Relaxed crystal structures

Pb3Cr2(PO4)4 (P21/c), relaxed in r2SCAN+U:
{"group": "P2_1/c", "cell": {"a": 8.97, "b": 9.005, "c": 9.309, "beta": 116.79}, "sites": [["Pb", "2a", 0, 0, 0], ["Pb", "4e", 0.2997, 0.207, 0.5288], ["Cr", "4e", 0.248, 0.631, 0.2447], ["P", "4e", 0.0192, 0.6381, 0.8441], ["P", "4e", 0.4251, 0.5894, 0.6404], ["O", "4e", 0.0803, 0.0033, 0.7575], ["O", "4e", 0.0939, 0.7053, 0.737], ["O", "4e", 0.1001, 0.2479, 0.6343], ["O", "4e", 0.1563, 0.5894, 0.0086], ["O", "4e", 0.3133, 0.0427, 0.1282], ["O", "4e", 0.3881, 0.046, 0.7591], ["O", "4e", 0.3915, 0.6506, 0.4765], ["O", "4e", 0.4096, 0.7171, 0.7439]]}

SrCrP2O7 (P21/c), relaxed in r2SCAN+U:
{"group": "P2_1/n", "cell": {"a": 5.441, "b": 8.301, "c": 12.537, "beta": 90.33}, "sites": [["Sr", "4e", 0.2867, 0.3425, 0.2785], ["Cr", "4e", 0.7902, 0.1447, 0.1108], ["P", "4e", 0.754, 0.5388, 0.1612], ["P", "4e", 0.3144, 0.1974, 0.9859], ["O", "4e", 0.6749, 0.3648, 0.1499], ["O", "4e", 0.9326, 0.1237, 0.2663], ["O", "4e", 0.73, 0.6164, 0.0448], ["O", "4e", 0.4846, 0.0615, 0.3004], ["O", "4e", 0.5897, 0.1645, 0.972], ["O", "4e", 0.2231, 0.1815, 0.0987], ["O", "4e", 0.1628, 0.0991, 0.9053]]}

CrU(PO4)2 (Cm), relaxed in r2SCAN+U:
{"group": "Cm", "cell": {"a": 9.069, "b": 6.715, "c": 6.174, "beta": 130.47}, "sites": [["Cr", "2a", 0, 0, 0], ["U", "2a", 0.4839, 0, 0.6837], ["P", "2a", 0.4744, 0, 0.1771], ["P", "2a", 0.9778, 0, 0.4387], ["O", "2a", 0.169, 0, 0.4946], ["O", "2a", 0.2901, 0, 0.1433], ["O", "2a", 0.6414, 0, 0.5018], ["O", "2a", 0.8205, 0, 0.1077], ["O", "4b", 0.4613, 0.3195, 0.5716], ["O", "4b", 0.4863, 0.1806, 0.0308]]}

Mg2Cr(PO4)2 (P21/c), relaxed in r2SCAN+U:
{"group": "P2_1/n", "cell": {"a": 7.879, "b": 8.549, "c": 5.121, "beta": 97.93}, "sites": [["Mg", "4e", 0.6169, 0.139, 0.0601], ["Cr", "2d", 0, 0, 0.5], ["P", "4e", 0.2218, 0.2067, 0.0099], ["O", "4e", 0.0778, 0.1588, 0.7884], ["O", "4e", 0.1554, 0.2281, 0.2704], ["O", "4e", 0.286, 0.3632, 0.9001], ["O", "4e", 0.367, 0.0847, 0.0349]]}

LiCrPO4 (Pnma), relaxed in r2SCAN+U:
{"group": "Pnma", "cell": {"a": 10.055, "b": 6.283, "c": 4.713}, "sites": [["Li", "4a", 0, 0, 0], ["Cr", "4c", 0.2863, 0.25, 0.9418], ["P", "4c", 0.0944, 0.25, 0.4161], ["O", "4c", 0.1014, 0.25, 0.7421], ["O", "4c", 0.449, 0.25, 0.1929], ["O", "8d", 0.1616, 0.0529, 0.2836]]}

LiCrPO4 (Pnma), relaxed in HSE06:
{"group": "Pnma", "cell": {"a": 10.084, "b": 6.275, "c": 4.723}, "sites": [["Li", "4a", 0, 0, 0], ["Cr", "4c", 0.2866, 0.25, 0.9412], ["P", "4c", 0.0945, 0.25, 0.4148], ["O", "4c", 0.1035, 0.25, 0.7391], ["O", "4c", 0.4494, 0.25, 0.1903], ["O", "8d", 0.1607, 0.0527, 0.282]]}

Mg2Cr(PO4)2 (P21/c), relaxed in r2SCAN+U:
{"group": "P2_1/c", "cell": {"a": 5.938, "b": 4.783, "c": 10.341, "beta": 89.61}, "sites": [["Cr", "2a", 0, 0, 0], ["Mg", "4e", 0.2563, 0.0179, 0.2792], ["P", "4e", 0.2457, 0.4511, 0.1047], ["O", "4e", 0.2359, 0.7722, 0.1038], ["O", "4e", 0.2241, 0.1717, 0.4667], ["O", "4e", 0.0475, 0.3176, 0.1829], ["O", "4e", 0.4526, 0.3374, 0.1748]]}

Mn2Cr(PO4)2 (P21/c), relaxed in r2SCAN+U:
{"group": "P2_1/c", "cell": {"a": 6.188, "b": 4.837, "c": 10.709, "beta": 90.5}, "sites": [["Cr", "2a", 0, 0, 0], ["Mn", "4e", 0.2572, 0.0174, 0.2844], ["P", "4e", 0.2385, 0.4543, 0.105], ["O", "4e", 0.2254, 0.7716, 0.0999], ["O", "4e", 0.216, 0.1765, 0.4733], ["O", "4e", 0.0516, 0.3243, 0.1821], ["O", "4e", 0.4427, 0.3538, 0.1728]]}

CrP2O6 (C2/c), relaxed in r2SCAN+U:
{"group": "C2/c", "cell": {"a": 13.066, "b": 8.228, "c": 9.872, "beta": 119.65}, "sites": [["Cr", "4e", 0, 0.0526, 0.25], ["Cr", "4d", 0.25, 0.25, 0.5], ["P", "8f", 1.0104, 0.261, 0.978], ["P", "8f", 0.1848, 0.502, 0.1926], ["O", "8f", 0.9657, 0.2353, 0.0903], ["O", "8f", 1.0378, 0.1188, 0.911], ["O", "8f", 0.2239, 0.428, 0.3465], ["O", "8f", 0.2764, 0.5868, 0.1693], ["O", "8f", 0.1253, 0.3721, 0.0547], ["O", "8f", 0.0806, 0.6255, 0.1613]]}

CrTh(PO4)2 (P-1), relaxed in r2SCAN+U:
{"group": "P-1", "cell": {"a": 6.584, "b": 6.889, "c": 6.484, "alpha": 88.89, "beta": 106.55, "gamma": 92.69}, "sites": [["Cr", "2i", 0.3141, 0.0985, 0.0621], ["Th", "2i", 0.78, 0.326, 0.6159], ["P", "2i", 0.3009, 0.1697, 0.6038], ["P", "2i", 0.7904, 0.3218, 0.1121], ["O", "2i", 0.1954, 0.0135, 0.4427], ["O", "2i", 0.7517, 0.4733, 0.9308], ["O", "2i", 0.3684, 0.3558, 0.4983], ["O", "2i", 0.8795, 0.1484, 1.0221], ["O", "2i", 0.5215, 0.107, 0.7418], ["O", "2i", 0.9498, 0.3996, 0.3221], ["O", "2i", 0.1669, 0.2165, 0.7548], ["O", "2i", 0.5953, 0.2647, 0.1909]]}

Mg2Cr(PO4)2 (P-1), relaxed in r2SCAN+U:
{"group": "P-1", "cell": {"a": 4.946, "b": 5.29, "c": 6.408, "alpha": 71.96, "beta": 86.7, "gamma": 67.43}, "sites": [["Cr", "1a", 0, 0, 0], ["Mg", "2i", 0.2876, 0.2467, 0.3086], ["P", "2i", 0.3581, 0.3607, 0.7731], ["O", "2i", 0.8603, 0.3361, 0.3375], ["O", "2i", 0.3406, 0.6315, 0.178], ["O", "2i", 0.2435, 0.2295, -0.0056], ["O", "2i", 0.4022, 0.1626, 0.6301]]}

Mg2Cr(PO4)2 (P-1), relaxed in r2SCAN+U:
{"group": "P-1", "cell": {"a": 7.654, "b": 8.152, "c": 5.169, "alpha": 90.08, "beta": 93.17, "gamma": 90.68}, "sites": [["Mg", "1b", 0, 0, 0.5], ["Mg", "1e", 0.5, 0.5, 0], ["Cr", "2i", 0.6268, 0.1443, 0.1034], ["Mg", "2i", 0.1072, 0.3569, 0.5992], ["P", "2i", 0.1932, 0.197, 0.035], ["P", "2i", 0.6993, 0.3041, 0.5385], ["O", "2i", 0.0574, 0.1463, 0.817], ["O", "2i", 0.5736, 0.3517, 0.3057], ["O", "2i", 0.114, 0.2023, 0.3014], ["O", "2i", 0.6036, 0.3063, 0.7887], ["O", "2i", 0.257, 0.3681, 0.9462], ["O", "2i", 0.7605, 0.1305, 0.4652], ["O", "2i", 0.3459, 0.0761, 0.0495], ["O", "2i", 0.8552, 0.425, 0.5571]]}
